Relaxed structures from a DFT study of H on N's site at the threading edge (a-type) dislocation in GaN (P63mc)

They can include metastable forms and reference structures, such as a clean host or a free molecule. Learned potentials proposed many of the starting structures, and made any amorphous part.

The defect in the dipole's cell (Ga340HN339), relaxed in r2SCAN:
680
Lattice="27.1054 0 -0.0001 1.511 27.6512 -0.0001 0 0 10.3674" pbc="T T T"
Ga 16.197 1.621 0.005
Ga 19.527 1.559 0.003
Ga 22.866 1.603 0.001
Ga 26.255 1.749 0.001
Ga 12.829 1.777 0.007
Ga 2.565 1.925 0.001
Ga 9.433 1.946 0.007
Ga 6.003 2.113 0.002
Ga 17.887 4.299 0.002
Ga 21.168 4.283 0.001
Ga 14.597 4.393 0.001
Ga 4.128 4.728 0.002
Ga 7.871 4.751 0.005
Ga 19.525 7.017 0.002
Ga 22.724 7.035 0
Ga 16.336 7.083 0.002
Ga 13.168 7.217 -0.001
Ga 17.973 9.812 0.005
Ga 21.075 9.774 0.004
Ga 24.166 9.848 0.002
Ga 14.91 9.953 0.005
Ga 27.195 10.04 -0.001
Ga 11.896 10.14 0.003
Ga 19.516 12.546 0.006
Ga 22.577 12.565 0.003
Ga 16.493 12.701 0.006
Ga 13.498 12.909 0.005
Ga 10.525 13.135 0.001
Ga 21.034 15.258 0.002
Ga 18.049 15.427 0.006
Ga 24.014 15.464 -0.001
Ga 15.076 15.674 0.009
Ga 12.077 15.88 0.006
Ga 19.645 18.096 0.002
Ga 22.412 18.11 -0.001
Ga 16.733 18.422 0.013
Ga 25.32 18.476 0.001
Ga 13.701 18.617 0.018
Ga 10.629 18.756 0.014
Ga 18.857 21.115 0.01
Ga 23.205 21.134 0
Ga 15.591 21.293 0.013
Ga 12.368 21.461 0.033
Ga 9.142 21.551 0.001
Ga 21.036 23.703 0.009
Ga 17.54 23.903 0.014
Ga 24.545 23.915 0.003
Ga 14.165 24.087 0.016
Ga 10.839 24.241 0.031
Ga 7.52 24.281 0.003
Ga 19.354 26.499 0.005
Ga 22.724 26.498 0.002
Ga 15.954 26.671 0.011
Ga 26.144 26.664 0.002
Ga 2.449 26.837 0
Ga 12.569 26.847 0.013
Ga 5.848 26.981 -0.001
Ga 9.187 26.985 0.01
N 21.079 9.78 1.948
N 24.172 9.856 1.945
N 27.212 10.049 1.942
N 11.878 10.154 1.949
N 3.035 10.37 1.921
N 8.943 10.423 1.925
N 5.989 10.648 1.898
N 19.524 12.563 1.941
N 22.571 12.581 1.938
N 16.501 12.712 1.948
N 25.579 12.772 1.937
N 1.433 13.061 1.932
N 10.531 13.146 1.94
N 4.434 13.286 1.923
N 7.524 13.315 1.925
N 21.032 15.294 1.923
N 18.043 15.433 1.938
N 24.017 15.47 1.931
N 26.968 15.779 1.936
N 2.878 15.983 1.929
N 9.052 16.037 1.937
N 5.961 16.059 1.926
N 19.568 18.111 1.915
N 22.482 18.126 1.911
N 25.357 18.496 1.936
N 1.275 18.691 1.934
N 4.37 18.794 1.925
N 7.497 18.797 1.893
N 18.59 21.159 1.938
N 23.46 21.176 1.929
N 26.57 21.341 1.943
N 2.662 21.481 1.937
N 5.868 21.554 1.899
N 19.528 1.537 1.968
N 16.2 1.595 1.971
N 22.863 1.575 1.967
N 26.257 1.722 1.965
N 12.825 1.752 1.973
N 2.569 1.902 1.969
N 9.427 1.924 1.975
N 6.001 2.081 1.98
N 17.887 4.285 1.964
N 21.17 4.267 1.962
N 24.479 4.333 1.962
N 14.59 4.378 1.967
N 0.738 4.488 1.965
N 11.245 4.539 1.97
N 4.174 4.702 1.974
N 7.822 4.725 1.977
N 19.527 7.013 1.957
N 22.738 7.03 1.956
N 16.325 7.081 1.959
N 25.96 7.14 1.955
N 13.122 7.22 1.96
N 2.097 7.355 1.952
N 9.894 7.417 1.956
N 5.215 7.793 1.951
N 6.784 7.806 1.952
N 17.977 9.821 1.95
N 14.905 9.964 1.952
N 13.506 12.928 1.951
N 15.079 15.694 1.953
N 12.083 15.895 1.951
N 16.689 18.447 1.951
N 13.679 18.63 1.961
N 10.617 18.76 1.962
N 15.497 21.307 1.964
N 9.095 21.528 1.96
N 12.324 21.458 1.985
N 21.036 23.643 1.985
N 17.523 23.892 1.979
N 24.557 23.901 1.967
N 14.151 24.07 1.977
N 27.954 24.079 1.956
N 4.198 24.218 1.955
N 10.823 24.213 1.99
N 7.505 24.263 1.969
N 19.359 26.468 1.976
N 22.719 26.464 1.972
N 15.951 26.645 1.975
N 26.145 26.636 1.965
N 2.448 26.808 1.964
N 12.564 26.818 1.977
N 5.841 26.957 1.97
N 9.185 26.961 1.979
Ga 19.912 19.935 2.502
Ga 22.138 19.951 2.494
Ga 7.456 20.625 2.497
Ga 17.857 0.68 2.596
Ga 21.198 0.675 2.594
Ga 14.48 0.834 2.6
Ga 24.591 0.823 2.594
Ga 0.895 0.995 2.595
Ga 11.093 1.007 2.603
Ga 4.316 1.16 2.596
Ga 7.687 1.167 2.599
Ga 16.222 3.445 2.597
Ga 19.525 3.385 2.595
Ga 22.836 3.423 2.594
Ga 12.886 3.594 2.598
Ga 26.192 3.561 2.594
Ga 2.49 3.743 2.599
Ga 9.503 3.768 2.602
Ga 6.001 3.961 2.601
Ga 17.911 6.128 2.596
Ga 21.138 6.109 2.595
Ga 14.688 6.223 2.596
Ga 24.378 6.174 2.593
Ga 0.534 6.325 2.591
Ga 11.451 6.382 2.595
Ga 3.823 6.526 2.592
Ga 8.178 6.553 2.596
Ga 16.401 8.923 2.6
Ga 19.52 8.852 2.598
Ga 22.651 8.868 2.596
Ga 25.758 8.976 2.595
Ga 13.323 9.065 2.6
Ga 1.701 9.18 2.595
Ga 10.293 9.252 2.599
Ga 4.612 9.549 2.587
Ga 7.38 9.57 2.588
Ga 21.055 11.609 2.596
Ga 17.976 11.653 2.599
Ga 24.129 11.688 2.594
Ga 14.941 11.808 2.6
Ga 27.149 11.89 2.59
Ga 11.944 12.007 2.596
Ga 3.004 12.19 2.587
Ga 8.973 12.245 2.591
Ga 5.987 12.404 2.587
Ga 19.507 14.379 2.595
Ga 22.569 14.397 2.592
Ga 16.494 14.545 2.598
Ga 25.576 14.602 2.588
Ga 13.518 14.777 2.6
Ga 1.43 14.891 2.585
Ga 10.527 14.978 2.594
Ga 4.438 15.089 2.583
Ga 7.503 15.119 2.586
Ga 21.031 17.09 2.578
Ga 18.052 17.251 2.594
Ga 24.008 17.287 2.586
Ga 15.126 17.54 2.603
Ga 26.929 17.614 2.586
Ga 12.109 17.73 2.613
Ga 2.849 17.805 2.58
Ga 5.938 17.879 2.566
Ga 9.045 17.86 2.586
Ga 16.986 20.267 2.599
Ga 25.074 20.311 2.584
Ga 13.865 20.46 2.608
Ga 28.209 20.514 2.577
Ga 4.288 20.622 2.561
Ga 10.693 20.592 2.58
Ga 19.165 22.916 2.6
Ga 22.905 22.933 2.593
Ga 15.774 23.125 2.599
Ga 26.315 23.156 2.582
Ga 2.559 23.31 2.58
Ga 12.451 23.288 2.614
Ga 5.864 23.379 2.58
Ga 9.147 23.375 2.574
Ga 21.037 25.549 2.593
Ga 17.608 25.725 2.6
Ga 24.475 25.732 2.592
Ga 14.218 25.904 2.604
Ga 27.889 25.91 2.59
Ga 4.174 26.057 2.59
Ga 7.513 26.101 2.606
Ga 10.848 26.055 2.609
N 7.397 20.597 4.414
N 17.914 6.133 4.55
N 21.131 6.115 4.548
N 14.711 6.223 4.549
N 24.352 6.178 4.546
N 0.452 6.316 4.542
N 11.536 6.368 4.546
N 3.567 6.483 4.522
N 8.442 6.509 4.525
N 19.515 8.846 4.542
N 16.401 8.913 4.543
N 22.643 8.862 4.54
N 13.341 9.049 4.542
N 25.742 8.964 4.536
N 1.662 9.159 4.53
N 10.335 9.228 4.536
N 4.541 9.534 4.5
N 7.457 9.556 4.502
N 17.964 11.636 4.538
N 21.052 11.595 4.535
N 24.136 11.67 4.532
N 14.932 11.793 4.542
N 27.154 11.874 4.53
N 11.94 11.988 4.54
N 2.999 12.183 4.518
N 8.98 12.24 4.524
N 5.989 12.369 4.508
N 19.493 14.351 4.526
N 22.581 14.369 4.523
N 16.485 14.534 4.538
N 25.583 14.591 4.526
N 13.506 14.764 4.547
N 1.435 14.88 4.524
N 10.519 14.971 4.536
N 4.441 15.069 4.517
N 7.498 15.105 4.522
N 21.031 17.014 4.495
N 18.076 17.249 4.523
N 23.983 17.285 4.515
N 15.139 17.528 4.548
N 26.909 17.604 4.529
N 2.838 17.794 4.522
N 5.922 17.862 4.51
N 9.042 17.861 4.534
N 20.243 19.858 4.548
N 21.811 19.868 4.545
N 24.925 20.301 4.54
N 28.159 20.514 4.535
N 4.258 20.621 4.517
N 2.552 23.326 4.544
N 5.867 23.388 4.545
N 17.853 0.703 4.564
N 21.201 0.701 4.561
N 14.48 0.858 4.563
N 24.59 0.851 4.557
N 0.894 1.022 4.559
N 11.092 1.029 4.567
N 4.324 1.187 4.568
N 7.683 1.194 4.571
N 19.524 3.401 4.556
N 22.833 3.442 4.555
N 16.222 3.461 4.558
N 12.893 3.608 4.559
N 26.183 3.579 4.555
N 2.478 3.755 4.563
N 9.517 3.778 4.567
N 6.001 4.018 4.578
N 12.101 17.736 4.563
N 17.133 20.255 4.556
N 13.899 20.461 4.565
N 10.673 20.615 4.563
N 19.215 22.941 4.571
N 22.86 22.959 4.564
N 15.796 23.134 4.568
N 26.295 23.169 4.551
N 12.456 23.3 4.571
N 9.151 23.36 4.559
N 21.037 25.582 4.57
N 17.613 25.746 4.567
N 24.47 25.757 4.559
N 14.22 25.926 4.568
N 27.886 25.937 4.554
N 4.177 26.082 4.556
N 7.519 26.106 4.574
N 10.841 26.069 4.571
Ga 9.006 21.492 4.984
Ga 4.889 7.71 5.085
Ga 7.115 7.73 5.088
Ga 7.474 18.796 5.146
Ga 5.851 21.542 5.143
Ga 16.196 1.621 5.188
Ga 19.527 1.559 5.186
Ga 22.865 1.603 5.185
Ga 26.255 1.748 5.185
Ga 12.826 1.774 5.191
Ga 2.567 1.922 5.186
Ga 9.432 1.944 5.191
Ga 6.003 2.111 5.186
Ga 17.886 4.299 5.186
Ga 21.167 4.283 5.184
Ga 14.596 4.392 5.185
Ga 24.472 4.35 5.182
Ga 0.718 4.5 5.179
Ga 11.266 4.548 5.183
Ga 4.128 4.727 5.186
Ga 7.871 4.75 5.189
Ga 19.525 7.017 5.185
Ga 22.724 7.035 5.183
Ga 16.335 7.083 5.185
Ga 25.915 7.141 5.18
Ga 13.168 7.217 5.183
Ga 1.95 7.345 5.179
Ga 10.045 7.405 5.183
Ga 17.973 9.812 5.189
Ga 21.074 9.774 5.187
Ga 24.166 9.848 5.186
Ga 14.909 9.954 5.189
Ga 27.195 10.039 5.183
Ga 11.895 10.141 5.187
Ga 3.012 10.367 5.176
Ga 8.97 10.421 5.179
Ga 5.991 10.572 5.165
Ga 19.516 12.547 5.19
Ga 22.577 12.565 5.187
Ga 16.493 12.701 5.19
Ga 25.585 12.761 5.182
Ga 13.497 12.912 5.19
Ga 1.44 13.05 5.178
Ga 10.525 13.137 5.185
Ga 4.446 13.256 5.176
Ga 7.513 13.288 5.179
Ga 21.032 15.258 5.186
Ga 18.047 15.427 5.19
Ga 24.013 15.464 5.183
Ga 15.073 15.676 5.193
Ga 26.972 15.762 5.179
Ga 12.071 15.887 5.198
Ga 2.884 15.964 5.175
Ga 5.955 16.041 5.169
Ga 9.041 16.026 5.182
Ga 19.642 18.096 5.186
Ga 22.409 18.11 5.182
Ga 16.729 18.423 5.198
Ga 25.317 18.475 5.185
Ga 13.696 18.62 5.204
Ga 1.256 18.678 5.177
Ga 4.356 18.784 5.162
Ga 10.604 18.781 5.221
Ga 18.853 21.115 5.193
Ga 23.202 21.134 5.183
Ga 15.579 21.294 5.198
Ga 26.486 21.331 5.176
Ga 2.631 21.484 5.167
Ga 12.337 21.463 5.212
Ga 21.035 23.702 5.192
Ga 17.538 23.902 5.197
Ga 24.544 23.915 5.187
Ga 14.163 24.085 5.199
Ga 27.946 24.099 5.18
Ga 4.2 24.234 5.178
Ga 10.825 24.219 5.206
Ga 7.524 24.253 5.215
Ga 19.353 26.499 5.189
Ga 22.724 26.498 5.185
Ga 15.952 26.67 5.195
Ga 26.143 26.664 5.185
Ga 2.45 26.835 5.184
Ga 12.564 26.839 5.199
Ga 5.849 26.973 5.192
Ga 9.186 26.981 5.196
H 8.397 21.23 6.524
N 26.26 1.72 7.149
N 17.888 4.286 7.147
N 21.171 4.267 7.146
N 24.48 4.332 7.146
N 14.592 4.381 7.15
N 0.741 4.485 7.149
N 19.528 7.014 7.141
N 22.738 7.03 7.139
N 16.325 7.083 7.143
N 25.961 7.139 7.139
N 13.121 7.222 7.144
N 2.097 7.354 7.136
N 9.894 7.419 7.14
N 5.215 7.793 7.135
N 6.784 7.807 7.136
N 17.977 9.821 7.134
N 21.079 9.78 7.131
N 24.172 9.856 7.129
N 14.904 9.967 7.136
N 27.212 10.048 7.125
N 11.878 10.158 7.133
N 3.036 10.369 7.105
N 8.944 10.427 7.109
N 5.99 10.65 7.082
N 19.523 12.563 7.125
N 22.571 12.581 7.121
N 16.5 12.713 7.131
N 25.579 12.771 7.121
N 13.503 12.939 7.135
N 1.433 13.06 7.116
N 10.531 13.156 7.125
N 4.434 13.283 7.107
N 7.526 13.322 7.11
N 21.031 15.294 7.107
N 18.041 15.433 7.122
N 24.017 15.469 7.114
N 15.077 15.697 7.136
N 26.967 15.778 7.119
N 12.072 15.932 7.14
N 2.877 15.98 7.113
N 5.957 16.051 7.108
N 9.056 16.061 7.121
N 19.567 18.111 7.099
N 22.482 18.125 7.094
N 16.687 18.446 7.135
N 25.356 18.496 7.12
N 13.681 18.639 7.144
N 1.271 18.691 7.117
N 4.361 18.789 7.107
N 7.476 18.787 7.098
N 18.596 21.16 7.121
N 23.46 21.176 7.112
N 15.513 21.31 7.147
N 26.566 21.341 7.126
N 2.648 21.481 7.119
N 5.828 21.542 7.104
N 27.957 24.079 7.14
N 4.213 24.211 7.139
N 26.146 26.635 7.149
N 2.454 26.804 7.148
N 19.529 1.538 7.151
N 16.203 1.599 7.154
N 22.864 1.575 7.15
N 12.829 1.757 7.155
N 2.577 1.891 7.154
N 9.427 1.924 7.16
N 6.004 2.077 7.163
N 11.245 4.54 7.154
N 4.175 4.7 7.158
N 7.821 4.725 7.161
N 10.584 18.904 7.162
N 12.378 21.48 7.152
N 21.038 23.644 7.169
N 17.533 23.894 7.162
N 24.558 23.901 7.151
N 14.182 24.086 7.157
N 7.604 24.157 7.172
N 10.88 24.244 7.154
N 19.361 26.47 7.159
N 22.72 26.465 7.156
N 15.96 26.652 7.158
N 12.577 26.83 7.16
N 5.865 26.925 7.158
N 9.195 26.956 7.162
Ga 19.915 19.934 7.685
Ga 22.139 19.95 7.679
Ga 7.369 20.588 7.719
Ga 17.858 0.682 7.78
Ga 21.198 0.676 7.777
Ga 14.484 0.84 7.784
Ga 24.592 0.822 7.777
Ga 0.899 0.99 7.778
Ga 11.098 1.014 7.786
Ga 4.329 1.141 7.778
Ga 7.686 1.161 7.784
Ga 16.223 3.448 7.78
Ga 19.526 3.386 7.779
Ga 22.836 3.423 7.777
Ga 12.887 3.597 7.782
Ga 26.193 3.559 7.777
Ga 2.495 3.736 7.782
Ga 9.502 3.768 7.786
Ga 6.001 3.958 7.785
Ga 17.911 6.13 7.78
Ga 21.138 6.109 7.778
Ga 14.688 6.226 7.78
Ga 24.378 6.173 7.777
Ga 0.535 6.323 7.775
Ga 11.451 6.383 7.779
Ga 3.824 6.525 7.776
Ga 8.178 6.553 7.78
Ga 16.4 8.925 7.783
Ga 19.519 8.852 7.781
Ga 22.651 8.868 7.78
Ga 25.759 8.975 7.779
Ga 13.323 9.067 7.783
Ga 1.702 9.179 7.779
Ga 10.293 9.254 7.782
Ga 4.613 9.55 7.771
Ga 7.381 9.572 7.772
Ga 21.054 11.609 7.78
Ga 17.975 11.654 7.783
Ga 24.129 11.687 7.778
Ga 14.938 11.813 7.783
Ga 27.149 11.89 7.773
Ga 11.944 12.012 7.779
Ga 3.004 12.188 7.771
Ga 8.975 12.25 7.774
Ga 5.989 12.407 7.77
Ga 19.506 14.379 7.779
Ga 22.569 14.397 7.775
Ga 16.49 14.546 7.782
Ga 25.576 14.601 7.772
Ga 13.509 14.795 7.782
Ga 1.429 14.89 7.769
Ga 10.526 14.992 7.778
Ga 4.435 15.084 7.768
Ga 7.509 15.129 7.769
Ga 21.03 17.09 7.762
Ga 18.051 17.251 7.778
Ga 24.007 17.286 7.77
Ga 15.12 17.541 7.788
Ga 26.926 17.613 7.77
Ga 2.842 17.801 7.763
Ga 12.08 17.795 7.785
Ga 5.919 17.861 7.757
Ga 9.061 17.894 7.769
Ga 16.993 20.266 7.782
Ga 25.072 20.311 7.768
Ga 13.878 20.465 7.789
Ga 28.201 20.513 7.762
Ga 4.254 20.613 7.754
Ga 10.656 20.837 7.848
Ga 19.171 22.917 7.784
Ga 22.906 22.933 7.776
Ga 15.788 23.128 7.782
Ga 9.354 23.183 7.849
Ga 26.315 23.156 7.766
Ga 2.565 23.309 7.763
Ga 12.49 23.307 7.783
Ga 5.893 23.374 7.76
Ga 21.038 25.55 7.776
Ga 17.613 25.728 7.783
Ga 24.476 25.732 7.775
Ga 14.228 25.915 7.787
Ga 27.891 25.909 7.773
Ga 4.182 26.049 7.774
Ga 7.555 26.038 7.78
Ga 10.859 26.062 7.789
N 17.853 0.704 9.747
N 21.201 0.701 9.745
N 14.481 0.86 9.748
N 24.59 0.851 9.741
N 0.894 1.024 9.742
N 4.323 1.193 9.749
N 19.524 3.401 9.74
N 22.834 3.442 9.738
N 16.223 3.462 9.742
N 12.895 3.61 9.743
N 26.183 3.58 9.738
N 2.478 3.757 9.746
N 17.914 6.133 9.733
N 21.131 6.116 9.732
N 14.712 6.224 9.733
N 24.352 6.179 9.729
N 0.452 6.316 9.725
N 11.536 6.369 9.73
N 3.567 6.484 9.706
N 8.441 6.51 9.709
N 19.516 8.846 9.726
N 16.402 8.913 9.727
N 22.644 8.862 9.723
N 13.341 9.049 9.725
N 25.742 8.964 9.719
N 1.663 9.16 9.714
N 10.335 9.228 9.719
N 4.541 9.535 9.683
N 7.456 9.556 9.685
N 17.964 11.636 9.721
N 21.053 11.595 9.719
N 24.137 11.671 9.716
N 14.934 11.791 9.725
N 27.155 11.875 9.714
N 11.941 11.987 9.723
N 3.001 12.186 9.702
N 8.979 12.24 9.707
N 5.989 12.37 9.691
N 19.494 14.351 9.71
N 22.583 14.369 9.707
N 16.487 14.533 9.721
N 25.584 14.592 9.71
N 13.511 14.759 9.727
N 1.437 14.882 9.708
N 10.521 14.968 9.719
N 4.446 15.076 9.702
N 7.499 15.107 9.704
N 21.033 17.014 9.679
N 18.08 17.248 9.707
N 23.986 17.285 9.699
N 15.145 17.526 9.733
N 26.913 17.605 9.713
N 12.118 17.722 9.73
N 2.846 17.798 9.707
N 5.938 17.88 9.696
N 9.057 17.854 9.71
N 20.247 19.859 9.733
N 21.815 19.868 9.729
N 17.143 20.254 9.739
N 24.929 20.302 9.725
N 28.168 20.516 9.72
N 4.28 20.626 9.706
N 7.518 20.667 9.66
N 22.861 22.959 9.748
N 26.297 23.169 9.735
N 2.556 23.327 9.727
N 5.869 23.405 9.72
N 24.471 25.757 9.743
N 27.887 25.937 9.738
N 4.177 26.085 9.74
N 7.519 26.124 9.743
N 11.096 1.036 9.751
N 7.684 1.198 9.755
N 9.517 3.78 9.751
N 6.001 4.02 9.761
N 13.922 20.459 9.751
N 10.739 20.592 9.809
N 19.217 22.942 9.756
N 15.801 23.135 9.753
N 12.464 23.303 9.756
N 9.171 23.408 9.81
N 21.038 25.582 9.754
N 17.615 25.747 9.751
N 14.224 25.929 9.753
N 10.852 26.085 9.757
Ga 4.889 7.71 10.268
Ga 7.115 7.731 10.271
Ga 5.991 10.573 10.348
Ga 7.506 18.806 10.325
Ga 5.878 21.565 10.323
Ga 24.472 4.351 10.365
Ga 0.718 4.502 10.362
Ga 11.267 4.549 10.366
Ga 25.915 7.141 10.364
Ga 1.95 7.346 10.363
Ga 10.045 7.406 10.366
Ga 3.013 10.369 10.36
Ga 8.97 10.421 10.363
Ga 25.586 12.761 10.366
Ga 1.44 13.051 10.362
Ga 4.448 13.26 10.36
Ga 7.513 13.29 10.361
Ga 26.973 15.763 10.363
Ga 2.887 15.967 10.359
Ga 5.962 16.05 10.356
Ga 9.044 16.023 10.365
Ga 1.26 18.679 10.361
Ga 4.366 18.789 10.351
Ga 26.491 21.332 10.361
Ga 2.642 21.486 10.355
Ga 27.947 24.099 10.363
Ga 4.2 24.238 10.36
